Relaxed surfaces of CaSrTe2 (R-3m)

Miller indices refer to the conventional cell with roughly a = 4.6 Å, c = 22.6 Å. A slab's termination, or an adsorbate's site, needn't be the most stable one. Unless it was free, the lattice is the bulk crystal's, which may come from another functional.

A (10-14) slab (5 Ca, 5 Sr and 10 Te atoms), relaxed in r2SCAN+rVV10:
20
Lattice="4.5993 0 0 0 9.2048 0 0 0 28.5238" pbc="T T F"
Te 0 4.694 7.642
Te 0 9.12 7.733
Sr 2.3 2.297 7.799
Ca 2.3 6.911 7.9
Ca 0 0.004 10.968
Sr 0 4.597 10.986
Te 2.3 6.983 10.993
Te 2.3 2.221 11.061
Te 0 0.078 14.202
Ca 2.3 2.298 14.262
Te 0 4.518 14.321
Sr 2.3 6.901 14.262
Sr 0 0 17.538
Te 2.3 2.376 17.463
Te 2.3 6.818 17.531
Ca 0 4.593 17.556
Ca 2.3 6.89 20.624
Sr 2.3 2.299 20.724
Te 0 4.681 20.791
Te 0 9.107 20.882
